Relaxed structures from a DFT study of gaseous TiCl2I; name: dichloroiodotitanium

They can include metastable forms and fragments. An ion may have rearranged or come apart. Learned potentials proposed many of the starting structures.

The neutral form of TiCl2I (2 Cl, 1 I and 1 Ti atoms, doublet), relaxed in ωB97X-D3(BJ):
4
pbc="F F F"
Ti 0.045 0.038 -0.075
Cl 1.048 -1.266 -1.517
Cl 0.033 2.211 -0.328
I -1.126 -0.984 1.92

The cation of TiCl2I (2 Cl, 1 I and 1 Ti atoms, charge +1, singlet), relaxed in ωB97X-D3(BJ):
4
pbc="F F F"
Ti 0.439 0.066 0.175
Cl 0.841 -1.173 -1.473
Cl -0.082 2.028 -0.364
I -1.198 -0.921 1.663

The anion of TiCl2I (2 Cl, 1 I and 1 Ti atoms, charge -1, triplet), relaxed in ωB97X-D3(BJ):
4
pbc="F F F"
Ti 0.086 0.011 -0.113
Cl 1.245 -1.373 -1.576
Cl 0.089 2.341 -0.211
I -1.42 -0.979 1.9
